Relaxed surfaces of ZnNiCr4Te8 (F-43m)

Miller indices refer to the conventional cell with roughly a = 11.2 Å. A slab's termination, or an adsorbate's site, needn't be the most stable one. Unless it was free, the lattice is the bulk crystal's, which may come from another functional.

A (111) slab (16 Cr, 4 Ni, 32 Te and 4 Zn atoms, net moment 43.2 μB), relaxed in r2SCAN with the first 22 atoms held:
56
Lattice="7.9539 0 0 0 13.7765 0 0 0 27.2686" pbc="T T F"
Te 0 4.592 11.866
Te 3.977 11.48 11.866
Te 2.054 1.186 12.02
Te 5.9 1.186 12.02
Te 3.977 4.516 12.02
Te 1.923 8.074 12.02
Te 6.031 8.074 12.02
Te 0 11.404 12.02
Ni 0 0 12.859
Ni 3.977 6.888 12.859
Cr 3.977 2.296 13.634
Cr 0 9.184 13.634
Zn 0 4.592 14.482
Zn 3.977 11.48 14.482
Te 0 0 15.375
Te 3.977 0.17 15.354
Te 2.136 3.359 15.354
Te 5.818 3.359 15.354
Te 3.977 6.888 15.375
Te 0 7.059 15.354
Te 1.841 10.247 15.354
Te 6.113 10.247 15.354
Cr 0 4.601 7.616
Te 3.977 9.366 8.774
Te 2.132 12.573 8.811
Te 5.822 12.573 8.811
Te 0 2.314 8.875
Te 3.977 2.288 8.926
Te 1.995 5.727 8.867
Te 5.959 5.727 8.867
Te 0 9.193 8.899
Zn 0 13.474 10.036
Zn 3.977 7.212 10.224
Cr 3.977 0 10.409
Cr 2.005 3.43 10.427
Cr 5.948 3.43 10.427
Cr 0 6.908 10.407
Cr 1.993 10.344 10.377
Cr 5.961 10.344 10.377
Cr 3.977 4.61 16.934
Cr 2.003 8.02 16.936
Cr 5.951 8.02 16.936
Cr 1.95 1.124 16.973
Cr 6.004 1.124 16.973
Cr 0 11.516 16.963
Ni 0 4.277 17.281
Ni 3.977 11.66 17.32
Te 3.977 2.288 18.431
Te 1.923 5.675 18.442
Te 6.031 5.675 18.442
Te 0 9.187 18.431
Te 3.977 9.256 18.448
Te 1.95 12.666 18.501
Te 6.003 12.666 18.501
Te 0 2.119 18.574
Cr 3.977 6.871 19.569

A (111) slab (8 Cr, 2 Ni, 16 Te and 2 Zn atoms, net moment 22.1 μB), relaxed in r2SCAN with the first 11 atoms held:
28
Lattice="7.9539 0 0 -3.9769 6.8882 0 0 0 26.4932" pbc="T T F"
Te 0 4.592 11.866
Te 2.054 1.186 12.02
Te 5.9 1.186 12.02
Te 3.977 4.516 12.02
Ni 0 0 12.859
Cr 3.977 2.296 13.634
Zn 0 4.592 14.482
Te 0 0 15.375
Te 3.977 0.17 15.354
Te 2.136 3.359 15.354
Te 5.818 3.359 15.354
Cr 0 4.592 7.57
Te 0 2.304 8.832
Te -1.981 5.736 8.832
Te 1.981 5.736 8.832
Te 3.977 2.296 8.907
Zn 0 0 10.318
Cr 3.977 0.013 10.401
Cr 2 3.437 10.401
Cr 5.954 3.437 10.401
Cr 1.958 1.131 16.959
Cr 5.995 1.131 16.959
Cr 3.977 4.627 16.959
Ni 0 4.592 17.359
Te 3.977 2.296 18.434
Te 0 2.274 18.485
Te -2.008 5.751 18.485
Te 2.008 5.751 18.485

A (100) slab (8 Cr, 2 Ni, 16 Te and 2 Zn atoms, net moment 20.6 μB), relaxed in r2SCAN with the first 14 atoms held:
28
Lattice="7.9539 0 0 0 7.9539 0 0 0 24.1689" pbc="T T F"
Te 0 2.136 9.894
Te 0 5.818 9.894
Te 3.977 2.054 10.045
Cr 2.018 3.977 10.02
Cr 5.936 3.977 10.02
Te 3.977 5.9 10.045
Zn 0 0 11.405
Cr 3.977 2.018 12.79
Te 2.054 3.977 12.764
Te 5.9 3.977 12.764
Cr 3.977 5.936 12.79
Te 2.136 0 12.915
Te 5.818 0 12.915
Ni 0 3.977 14.217
Te 1.855 0 7.128
Te 6.099 0 7.128
Cr 0 1.967 7.306
Te 1.849 3.977 7.261
Te 6.105 3.977 7.261
Cr 0 5.987 7.306
Ni 3.977 0 8.499
Zn 3.977 3.977 14.786
Cr 1.887 0 15.509
Cr 6.066 0 15.509
Te 0 1.876 15.614
Te 0 6.078 15.614
Te 3.977 1.727 15.948
Te 3.977 6.227 15.948

A (310) slab (24 Cr, 6 Ni, 48 Te and 6 Zn atoms, net moment 64.3 μB), relaxed in r2SCAN:
84
Lattice="11.2484 0 0 0 17.7854 0 0 0 25.0833" pbc="T T F"
Te 1.703 11.191 6.776
Te 2.078 2.409 7.098
Te 3.861 4.504 7.62
Te 9.987 13.448 7.994
Te 9.825 4.459 8.169
Te 4.208 13.456 8.189
Cr 1.489 13.58 8.155
Cr 1.238 4.636 8.33
Ni 2.065 9.415 8.442
Te 6.935 7.19 8.72
Cr 11.23 11.249 8.709
Te 7.01 16.033 8.966
Te 1.6 16.132 9.004
Te 1.09 7.187 9.092
Cr 9.605 6.902 9.239
Cr 4.328 15.937 9.208
Zn 1.493 1.076 9.349
Zn 5.456 5.246 9.732
Te 9.459 9.564 9.674
Te 4.412 0.748 9.868
Te 9.851 0.997 9.942
Te 4.099 9.83 9.934
Ni 8.448 14.14 9.88
Cr 7.08 0.719 9.997
Cr 6.786 9.611 9.995
Te 7.046 3.361 10.727
Cr 4.166 12.414 10.747
Te 1.418 12.564 10.698
Cr 9.761 3.601 10.799
Te 6.885 12.28 10.79
Te 1.238 3.7 10.851
Ni 2.717 1.739 11.414
Zn 11.015 10.573 11.551
Te 4.032 14.984 11.633
Cr 1.322 15.201 11.636
Cr 1.254 6.274 11.714
Te 4.001 6.262 11.734
Te 9.852 15.189 11.727
Te 9.762 6.169 11.789
Te 1.27 0.008 12.506
Cr 9.8 0.022 12.536
Te 7.084 0.061 12.548
Te 1.46 8.831 12.536
Cr 4.175 8.871 12.547
Te 6.894 8.884 12.578
Te 9.626 2.631 13.349
Te 4.138 2.724 13.295
Cr 6.878 2.618 13.369
Te 4.228 11.49 13.357
Cr 6.946 11.477 13.448
Te 9.656 11.694 13.45
Zn 5.391 16.106 13.532
Ni 8.341 7.154 13.67
Te 6.862 5.193 14.232
Cr 4.136 5.291 14.285
Cr 9.79 14.264 14.336
Te 1.261 14.398 14.294
Te 1.422 5.532 14.356
Te 7.042 14.114 14.386
Te 4.227 7.896 15.141
Cr 1.456 8.174 15.086
Te 9.723 16.848 15.149
Cr 1.161 17.067 15.088
Te 10.036 8.144 15.215
Ni 2.824 12.538 15.203
Zn 11.08 3.647 15.351
Te 3.835 17.114 15.409
Zn 7.117 7.816 15.734
Cr 3.981 1.991 15.844
Cr 9.952 10.741 15.875
Te 6.714 1.706 15.991
Te 7.225 10.546 16.079
Te 1.386 10.645 16.117
Te 1.31 1.703 16.364
Cr 5.606 15.429 16.374
Ni 7.69 17.263 16.641
Cr 6.862 4.257 16.753
Te 4.201 4.434 16.914
Cr 7.113 13.098 16.929
Te 9.832 13.222 16.894
Te 4.362 13.23 17.089
Te 9.485 4.389 17.464
Te 7.703 6.484 17.985
Te 7.327 15.487 18.307

A (311) slab (16 Cr, 4 Ni, 32 Te and 4 Zn atoms, net moment 40.7 μB), relaxed in r2SCAN with the first 22 atoms held:
56
Lattice="7.9539 0 0 -3.9769 13.19 0 0 0 27.8461" pbc="T T F"
Te 1.923 1.818 12.091
Te 6.031 1.818 12.091
Te 3.977 8.572 12.101
Te 0 8.433 12.203
Zn 3.977 5.995 12.557
Cr 0 3.579 12.949
Cr -1.959 10.183 13
Cr 1.959 10.183 13
Ni 3.977 1.199 13.405
Te 3.977 11.902 13.671
Te 0 11.912 13.843
Te 1.841 5.351 13.923
Te 6.113 5.351 13.923
Cr 0 7.23 14.67
Te 0 2.576 15.493
Te -1.923 9.013 15.482
Te 1.923 9.013 15.482
Te 3.977 2.438 15.595
Zn 0 0 15.948
Cr 0 10.774 16.341
Cr 2.018 4.188 16.391
Cr 5.936 4.188 16.391
Te 2.326 4.464 7.187
Te 4.053 1.508 8.398
Cr 3.513 6.354 8.412
Te -2.211 7.766 8.499
Te 1.68 8.19 8.539
Te 0.047 1.283 8.796
Cr 2.017 3.029 9.52
Cr 3.88 9.386 9.578
Cr 6.04 2.89 9.671
Zn -0.021 12.546 9.712
Ni -0.191 7.209 9.985
Te 4.053 4.655 10.34
Te 0.002 4.683 10.399
Te -2.177 11.297 10.447
Te 2.161 11.36 10.498
Cr 0.021 0.056 11.255
Ni 3.978 8.477 16.898
Te -0.019 5.93 17.084
Te 3.981 5.935 17.207
Te -1.823 12.603 17.266
Te 1.826 12.563 17.266
Cr 3.995 1.232 18.092
Te 6.028 2.887 18.826
Te 2.148 3.083 18.937
Te -0.025 9.782 18.988
Te 4.014 9.679 19.092
Ni 0.184 1.481 19.193
Zn -0.84 7.292 19.178
Cr 4.287 4.73 19.589
Cr -2.036 11.514 19.658
Cr 2.065 11.473 19.666
Te 0.022 13.078 20.516
Te 3.983 12.914 20.929
Te 5.686 6.369 21.021

A (100) slab (24 Cr, 6 Ni, 48 Te and 6 Zn atoms, net moment 61.8 μB), relaxed in r2SCAN with the first 24 atoms held:
84
Lattice="7.9539 0 0 0 23.8616 0 0 0 25.6793" pbc="T T F"
Zn 0 0 11.405
Zn 0 7.954 11.405
Zn 0 15.908 11.405
Te 3.977 2.054 12.764
Cr 2.018 3.977 12.79
Cr 5.936 3.977 12.79
Te 3.977 5.9 12.764
Te 3.977 10.008 12.764
Cr 2.018 11.931 12.79
Cr 5.936 11.931 12.79
Te 3.977 13.853 12.764
Te 3.977 17.962 12.764
Cr 2.018 19.885 12.79
Cr 5.936 19.885 12.79
Te 3.977 21.807 12.764
Te 0 2.136 12.915
Te 0 5.818 12.915
Te 0 10.09 12.915
Te 0 13.772 12.915
Te 0 18.044 12.915
Te 0 21.725 12.915
Ni 3.977 0 14.217
Ni 3.977 7.954 14.217
Ni 3.977 15.908 14.217
Te 0 6.091 6.862
Te 0 9.801 6.877
Te 3.977 6.119 7.24
Te 3.977 9.769 7.236
Cr 1.964 7.944 7.37
Cr 5.99 7.944 7.37
Ni 0 5.059 9.1
Ni 0 10.864 9.104
Te 2.125 15.928 9.778
Te 5.829 15.928 9.778
Te 2.124 23.851 9.786
Te 5.83 23.851 9.786
Te 2.16 19.898 9.944
Te 5.794 19.898 9.944
Te 2.097 3.947 10.041
Te 5.857 3.947 10.041
Cr 3.977 5.92 10.005
Te 2.167 7.952 9.988
Te 5.787 7.952 9.988
Cr 3.977 9.983 9.999
Te 2.102 11.96 10.03
Te 5.851 11.96 10.03
Cr 3.977 1.899 10.126
Cr 3.977 14.012 10.112
Cr 3.977 17.836 10.161
Cr 3.977 21.947 10.173
Ni 0 19.888 11.146
Cr 0 1.894 15.543
Te 1.876 11.94 15.54
Te 6.078 11.94 15.54
Te 1.832 3.985 15.57
Te 6.122 3.985 15.57
Te 1.934 7.997 15.627
Te 6.02 7.997 15.627
Te 1.934 15.891 15.622
Te 6.02 15.891 15.622
Te 1.849 19.881 15.57
Te 6.105 19.881 15.57
Cr 0 21.957 15.595
Te 1.874 0.006 15.679
Te 6.08 0.006 15.679
Cr 0 6.036 15.664
Cr 0 9.941 15.658
Cr 0 13.93 15.656
Cr 0 17.858 15.687
Zn 3.977 4.766 16.823
Zn 3.977 19.067 16.825
Zn 3.977 11.929 17.25
Cr 1.989 8.028 18.252
Cr 5.964 8.028 18.252
Cr 1.99 15.845 18.252
Cr 5.963 15.845 18.252
Te 0 6.166 18.396
Te 0 9.87 18.381
Te 0 14.008 18.378
Te 0 17.708 18.401
Te 3.977 14.073 18.747
Te 3.977 9.802 18.768
Te 3.977 6.218 18.878
Te 3.977 17.651 18.9
